Relaxed structures from a DFT study of gaseous IrCp(CO)(py); name: carbonyl(cyclopentadienyl)(pyridine)iridium

They can include metastable forms and fragments. An ion may have rearranged or come apart. Learned potentials proposed many of the starting structures.

The neutral form of IrCp(CO)(py) (11 C, 10 H, 1 Ir, 1 N and 1 O atoms, singlet), relaxed in ωB97X-D3(BJ):
24
pbc="F F F"
Ir -1.056 0.647 -0.097
C -0.498 2.676 0.842
C -1.908 2.527 0.634
C -2.387 1.463 1.491
C -1.274 0.924 2.19
C -0.109 1.629 1.726
H 0.154 3.417 0.385
H -2.534 3.166 0.014
H -3.426 1.156 1.6
H -1.298 0.129 2.934
H 0.914 1.433 2.051
C -1.967 0.16 -1.601
O -2.524 -0.164 -2.568
C 0.994 -0.785 -1.789
C 2.029 -1.662 -2.095
C 2.526 -2.502 -1.101
C 1.951 -2.434 0.168
C 0.907 -1.544 0.389
N 0.435 -0.724 -0.568
H 0.589 -0.096 -2.53
H 2.439 -1.671 -3.107
H 3.343 -3.198 -1.31
H 2.294 -3.071 0.985
H 0.407 -1.475 1.356

The cation of IrCp(CO)(py) (11 C, 10 H, 1 Ir, 1 N and 1 O atoms, charge +1, doublet), relaxed in ωB97X-D3(BJ):
24
pbc="F F F"
Ir -1.029 0.598 -0.002
C -1.363 0.958 2.19
C -0.139 1.581 1.78
C -0.44 2.599 0.818
C -1.846 2.544 0.563
C -2.416 1.53 1.409
H -1.472 0.167 2.931
H 0.853 1.36 2.175
H 0.276 3.263 0.335
H -2.396 3.182 -0.127
H -3.473 1.27 1.473
C -2.18 0.082 -1.417
O -2.918 -0.18 -2.242
C 1.076 -1.491 0.422
C 2.117 -2.363 0.139
C 2.58 -2.458 -1.174
C 1.976 -1.675 -2.157
C 0.934 -0.831 -1.799
N 0.494 -0.736 -0.53
H 0.68 -1.387 1.433
H 2.553 -2.959 0.943
H 3.4 -3.136 -1.427
H 2.301 -1.714 -3.198
H 0.431 -0.206 -2.538

The anion of IrCp(CO)(py) (11 C, 10 H, 1 Ir, 1 N and 1 O atoms, charge -1, doublet), relaxed in ωB97X-D3(BJ):
24
pbc="F F F"
Ir -1.239 0.454 -0.031
C -0.462 2.556 0.631
C -1.887 2.505 0.539
C -2.371 1.563 1.521
C -1.244 1.035 2.231
C -0.081 1.588 1.614
H 0.21 3.169 0.032
H -2.509 3.115 -0.116
H -3.418 1.351 1.735
H -1.264 0.313 3.046
H 0.947 1.319 1.862
C -2.316 -0.364 -1.222
O -3.013 -0.9 -1.996
C 1.107 -0.513 -1.701
C 2.255 -1.206 -1.993
C 2.732 -2.238 -1.125
C 1.923 -2.495 0.024
C 0.782 -1.771 0.261
N 0.343 -0.751 -0.571
H 0.73 0.275 -2.355
H 2.795 -0.951 -2.911
H 3.64 -2.806 -1.338
H 2.193 -3.282 0.736
H 0.148 -1.963 1.129

The neutral form of Ir(CO)(py) (6 C, 5 H, 1 Ir, 1 N and 1 O atoms, doublet), relaxed in ωB97X-D3(BJ):
14
pbc="F F F"
Ir -2.038 0.805 1.354
C -3.478 1.368 2.316
O -4.39 1.723 2.928
C -0.271 0.392 -1.081
C 0.811 -0.025 -1.847
C 1.844 -0.727 -1.226
C 1.752 -0.985 0.141
C 0.635 -0.532 0.835
N -0.358 0.143 0.235
H -1.105 0.945 -1.519
H 0.837 0.201 -2.915
H 2.71 -1.068 -1.8
H 2.534 -1.531 0.672
H 0.515 -0.708 1.906

The cation of Ir(CO)(py) (6 C, 5 H, 1 Ir, 1 N and 1 O atoms, charge +1, triplet), relaxed in ωB97X-D3(BJ):
14
pbc="F F F"
Ir -0.976 -2.32 -0.29
C -1.713 -4.073 -0.509
O -2.148 -5.109 -0.638
C -0.811 0.666 -0.552
C -0.308 1.951 -0.415
C 0.897 2.132 0.265
C 1.557 1.018 0.785
C 0.991 -0.237 0.607
N -0.172 -0.409 -0.049
H -1.751 0.477 -1.077
H -0.858 2.794 -0.837
H 1.319 3.133 0.389
H 2.501 1.113 1.324
H 1.473 -1.137 0.998

The anion of Ir(CO)(py) (6 C, 5 H, 1 Ir, 1 N and 1 O atoms, charge -1, singlet), relaxed in ωB97X-D3(BJ):
14
pbc="F F F"
Ir -2.015 0.854 1.374
C -3.424 1.442 2.336
O -4.341 1.821 2.961
C -0.268 0.41 -1.095
C 0.788 -0.031 -1.851
C 1.849 -0.783 -1.261
C 1.722 -1.028 0.14
C 0.64 -0.56 0.841
N -0.394 0.171 0.268
H -1.081 0.986 -1.544
H 0.798 0.207 -2.921
H 2.7 -1.145 -1.842
H 2.486 -1.596 0.681
H 0.54 -0.746 1.914
